Relaxed structures: Pm-3m KMgF3(100) on R-3m LiCoO2(10-14)

2 cells of KMgF3(100) on 2 of LiCoO2(10-14), with [01-1] along [1-210]; the film is strained by +1.0% and +0.4% in the plane and −0.1% along its normal. The learned potential PET-MAD placed the film on the substrate, for up to three pairs of terminations. DFT then relaxed up to 6 Å on each side of the interface, with the rest of the substrate held and the rest of the film rigid, and the same atoms of each slab alone.

The interface (18 Co, 30 F, 10 K, 18 Li, 10 Mg and 36 O atoms), relaxed in r2SCAN+rVV10:
122
Lattice="5.6061 0 0 0 5.641 0 0 0 50.4" pbc="T T F"
Li 0.001 0.209 7.291
Li 2.804 0.209 7.291
O 1.403 1.705 7.292
O 4.207 1.705 7.292
Co 0.001 2.945 7.396
Co 2.804 2.945 7.396
O 1.403 4.269 7.41
O 4.206 4.269 7.41
O 0 3.083 9.222
O 2.803 3.083 9.222
Li 1.399 1.497 9.299
Li 4.202 1.497 9.299
Co 1.402 4.366 9.329
Co 4.205 4.366 9.329
O 0.001 0.011 9.425
O 2.804 0.011 9.425
Co 0 0.104 11.333
Co 2.803 0.104 11.333
Li 0 2.925 11.333
Li 2.803 2.925 11.333
O 1.401 4.445 11.256
O 4.205 4.445 11.256
O 1.401 1.405 11.41
O 4.205 1.405 11.41
O 0 0.197 13.244
O 2.803 0.197 13.244
Co 1.401 1.497 13.321
Co 4.205 1.497 13.321
Li 1.401 4.318 13.321
Li 4.205 4.318 13.321
O 0 2.798 13.398
O 2.803 2.798 13.398
O 1.401 1.59 15.232
O 4.205 1.59 15.232
Li 0 0.07 15.309
Li 2.803 0.07 15.309
Co 0 2.89 15.309
Co 2.803 2.89 15.309
O 1.401 4.191 15.386
O 4.205 4.191 15.386
O 0 2.983 17.22
O 2.803 2.983 17.22
Li 1.401 1.462 17.297
Li 4.205 1.462 17.297
Co 1.401 4.283 17.297
Co 4.205 4.283 17.297
O 0 5.584 17.374
O 2.803 5.584 17.374
O 1.402 4.377 19.206
O 4.205 4.374 19.206
Co 0.001 0.032 19.287
Co 2.802 0.032 19.287
Li 0.005 2.851 19.28
Li 2.798 2.851 19.28
O 1.402 1.33 19.357
O 4.205 1.333 19.391
O 0.003 0.12 21.188
O 2.801 0.12 21.188
Co 1.402 1.414 21.283
Co 4.205 1.404 21.29
Li 1.402 4.249 21.309
Li 4.205 4.24 21.294
O 2.804 2.697 21.386
O 5.605 2.697 21.386
O 1.402 1.496 23.164
Co 2.805 2.811 23.249
Co 5.604 2.811 23.249
O 4.205 4.07 23.228
O 4.205 1.485 23.251
O 1.402 4.089 23.323
Li 2.817 5.535 23.251
Li 5.592 5.535 23.251
Mg 4.205 1.326 25.32
F 2.805 2.783 25.259
F 5.604 2.783 25.259
Mg 1.402 4.252 25.334
F 0.004 5.621 25.37
F 2.799 5.621 25.37
K 1.402 1.377 27.263
F 4.205 1.427 27.284
F 1.402 4.147 27.289
K 4.205 4.198 27.255
F 0 5.606 29.244
F 2.804 5.606 29.244
Mg 4.205 1.379 29.262
F 0.001 2.785 29.272
F 2.803 2.785 29.272
Mg 1.402 4.191 29.264
K 1.402 1.374 31.239
F 4.205 1.374 31.239
F 1.402 4.195 31.239
K 4.205 4.195 31.239
Mg 4.205 1.374 33.211
F 0 2.784 33.211
F 2.803 2.784 33.211
Mg 1.402 4.195 33.211
F 0 5.605 33.211
F 2.803 5.605 33.211
K 1.402 1.374 35.183
F 4.205 1.374 35.183
F 1.402 4.195 35.183
K 4.205 4.195 35.183
Mg 4.205 1.374 37.155
F 0 2.784 37.155
F 2.803 2.784 37.155
Mg 1.402 4.195 37.155
F 0 5.605 37.155
F 2.803 5.605 37.155
K 1.399 1.373 39.121
F 4.204 1.375 39.134
F 1.401 4.196 39.134
K 4.202 4.193 39.121
Mg 4.203 1.375 41.12
F 0 2.785 41.102
F 2.803 2.786 41.103
Mg 1.4 4.195 41.12
F 0 5.606 41.103
F 2.804 5.605 41.102
K 1.403 1.377 43.009
K 4.205 4.197 43.009
F 4.203 1.376 43.091
F 1.4 4.197 43.091

The strained slab of Pm-3m KMgF3(100) alone (30 F, 10 K and 10 Mg atoms), relaxed in r2SCAN+rVV10:
50
Lattice="5.6061 0 0 0 5.641 0 0 0 32" pbc="T T F"
F 2.801 2.774 7.078
F 5.605 2.776 7.078
F 2.802 5.596 7.08
F 5.605 5.594 7.079
Mg 4.205 1.365 7.189
Mg 1.402 4.184 7.19
K 1.403 1.366 9.064
F 4.204 1.365 9.122
F 1.402 4.184 9.123
K 4.203 4.189 9.06
Mg 4.207 1.363 11.098
F 0.002 2.774 11.089
F 2.803 2.772 11.089
Mg 1.404 4.184 11.097
F 0.001 5.593 11.088
F 2.805 5.593 11.089
K 1.403 1.364 13.07
F 4.206 1.364 13.07
F 1.403 4.185 13.07
K 4.206 4.185 13.07
Mg 4.206 1.364 15.042
F 0.001 2.775 15.042
F 2.804 2.775 15.042
Mg 1.403 4.185 15.042
F 0.001 5.595 15.042
F 2.804 5.595 15.042
K 1.403 1.364 17.014
F 4.206 1.364 17.014
F 1.403 4.185 17.014
K 4.206 4.185 17.014
Mg 4.206 1.364 18.986
F 0.001 2.775 18.986
F 2.804 2.775 18.986
Mg 1.403 4.185 18.986
F 0.001 5.595 18.986
F 2.804 5.595 18.986
K 1.4 1.363 20.952
F 4.205 1.366 20.964
F 1.402 4.186 20.964
K 4.203 4.183 20.952
F 0.001 2.775 22.933
F 2.804 2.776 22.934
F 0.001 5.596 22.934
F 2.804 5.595 22.933
Mg 4.204 1.365 22.951
Mg 1.401 4.186 22.951
K 1.403 1.367 24.84
K 4.206 4.187 24.84
F 4.204 1.366 24.922
F 1.401 4.187 24.922

The interface (18 Co, 30 F, 10 K, 18 Li, 10 Mg and 36 O atoms), relaxed in r2SCAN+rVV10:
122
Lattice="5.6061 0 0 0 5.641 0 0 0 50.4" pbc="T T F"
Li 0.001 0.209 7.127
Li 2.804 0.209 7.127
O 1.403 1.705 7.128
O 4.207 1.705 7.128
Co 0.001 2.945 7.232
Co 2.804 2.945 7.232
O 1.403 4.269 7.246
O 4.206 4.269 7.246
Li 1.399 1.497 9.135
Li 4.202 1.497 9.135
O 0 3.083 9.058
O 2.803 3.083 9.058
Co 1.402 4.366 9.165
Co 4.205 4.366 9.165
O 0.001 0.011 9.26
O 2.804 0.011 9.26
O 1.401 4.445 11.092
O 4.205 4.445 11.092
Co 0 0.104 11.168
Co 2.803 0.104 11.168
O 1.401 1.405 11.245
O 4.205 1.405 11.245
Li 0 2.925 11.168
Li 2.803 2.925 11.168
O 0 0.197 13.08
O 2.803 0.197 13.08
Co 1.401 1.497 13.157
Co 4.205 1.497 13.157
O 0 2.798 13.234
O 2.803 2.798 13.234
Li 1.401 4.318 13.157
Li 4.205 4.318 13.157
Li 0 0.07 15.145
Li 2.803 0.07 15.145
O 1.401 1.59 15.068
O 4.205 1.59 15.068
Co 0 2.89 15.145
Co 2.803 2.89 15.145
O 1.401 4.191 15.222
O 4.205 4.191 15.222
Li 1.401 1.462 17.133
Li 4.205 1.462 17.133
O 0 2.983 17.056
O 2.803 2.983 17.056
Co 1.401 4.283 17.133
Co 4.205 4.283 17.133
O 0 5.584 17.21
O 2.803 5.584 17.21
O 1.402 4.376 19.045
O 4.205 4.376 19.045
Co 0 0.034 19.119
Co 2.803 0.037 19.124
Li 2.803 2.848 19.087
Li 0 2.853 19.122
O 1.398 1.336 19.211
O 4.209 1.336 19.211
O 0.001 0.12 21.016
O 2.804 0.124 21.012
Co 1.403 1.41 21.134
Co 4.204 1.41 21.134
O 2.804 2.682 21.195
Li 1.424 4.256 21.158
Li 4.183 4.255 21.158
O 0.001 2.708 21.292
Li 0 5.492 22.855
Co 2.804 2.846 23.004
O 1.411 1.496 23.053
O 4.197 1.496 23.053
Co 0.001 2.798 23.183
O 1.404 4.074 23.188
O 4.203 4.074 23.188
Li 2.805 5.579 23.506
F 0.003 2.738 25.336
F 2.806 0.015 25.468
K 0.004 5.585 25.452
K 2.807 2.778 25.657
F 1.397 1.376 27.445
F 4.217 1.376 27.445
Mg 0.004 2.777 27.38
F 1.398 4.188 27.418
F 4.216 4.188 27.418
Mg 2.807 5.606 27.404
F 0.004 2.79 29.386
K 2.807 2.783 29.408
K 0.004 5.601 29.39
F 2.807 5.595 29.389
F 1.406 1.371 31.366
F 4.209 1.371 31.366
Mg 0.004 2.782 31.366
F 1.406 4.192 31.366
F 4.209 4.192 31.366
Mg 2.807 5.602 31.366
F 0.004 2.782 33.338
K 2.807 2.782 33.338
K 0.004 5.602 33.338
F 2.807 5.602 33.338
F 1.406 1.371 35.31
F 4.209 1.371 35.31
Mg 0.004 2.782 35.31
F 1.406 4.192 35.31
F 4.209 4.192 35.31
Mg 2.807 5.602 35.31
F 0.004 2.782 37.282
K 2.807 2.782 37.282
K 0.004 5.602 37.282
F 2.807 5.602 37.282
F 1.404 1.369 39.263
F 4.208 1.372 39.262
Mg 0.007 2.782 39.254
F 1.405 4.193 39.262
F 4.207 4.189 39.263
Mg 2.81 5.603 39.254
F 0.004 2.783 41.227
F 2.808 5.603 41.227
K 2.806 2.782 41.283
K 0.003 5.602 41.283
Mg 0.003 2.782 43.161
Mg 2.806 5.603 43.161
F 1.402 1.37 43.269
F 4.206 1.373 43.269
F 1.403 4.194 43.269
F 4.205 4.19 43.269

The strained slab of Pm-3m KMgF3(100) alone (30 F, 10 K and 10 Mg atoms), relaxed in r2SCAN+rVV10:
50
Lattice="5.6061 0 0 0 5.641 0 0 0 32" pbc="T T F"
F 0.006 2.781 7.081
F 2.809 5.601 7.081
K 2.81 2.781 7.164
K 0.007 5.602 7.164
Mg 0.006 2.78 9.046
Mg 2.81 5.601 9.046
F 1.408 1.37 9.071
F 4.211 1.37 9.071
F 1.408 4.191 9.071
F 4.211 4.19 9.071
F 0.007 2.78 11.037
K 2.81 2.78 11.05
K 0.007 5.601 11.05
F 2.81 5.601 11.037
F 1.409 1.37 13.017
F 4.212 1.37 13.017
Mg 0.007 2.78 13.017
F 1.409 4.19 13.017
F 4.212 4.19 13.017
Mg 2.81 5.6 13.017
F 0.007 2.78 14.989
K 2.81 2.78 14.989
K 0.007 5.6 14.989
F 2.81 5.6 14.989
F 1.409 1.37 16.961
F 4.212 1.37 16.961
Mg 0.007 2.78 16.961
F 1.409 4.19 16.961
F 4.212 4.19 16.961
Mg 2.81 5.6 16.961
F 0.007 2.78 18.933
K 2.81 2.78 18.933
K 0.007 5.6 18.933
F 2.81 5.6 18.933
F 1.407 1.367 20.915
F 4.211 1.37 20.913
Mg 0.01 2.78 20.905
F 1.408 4.191 20.913
F 4.21 4.188 20.915
Mg 2.813 5.601 20.905
F 0.007 2.781 22.879
K 2.809 2.78 22.934
K 0.006 5.601 22.934
F 2.81 5.601 22.879
Mg 0.006 2.781 24.813
Mg 2.809 5.601 24.813
F 1.405 1.368 24.921
F 4.209 1.372 24.92
F 1.406 4.192 24.92
F 4.208 4.189 24.921
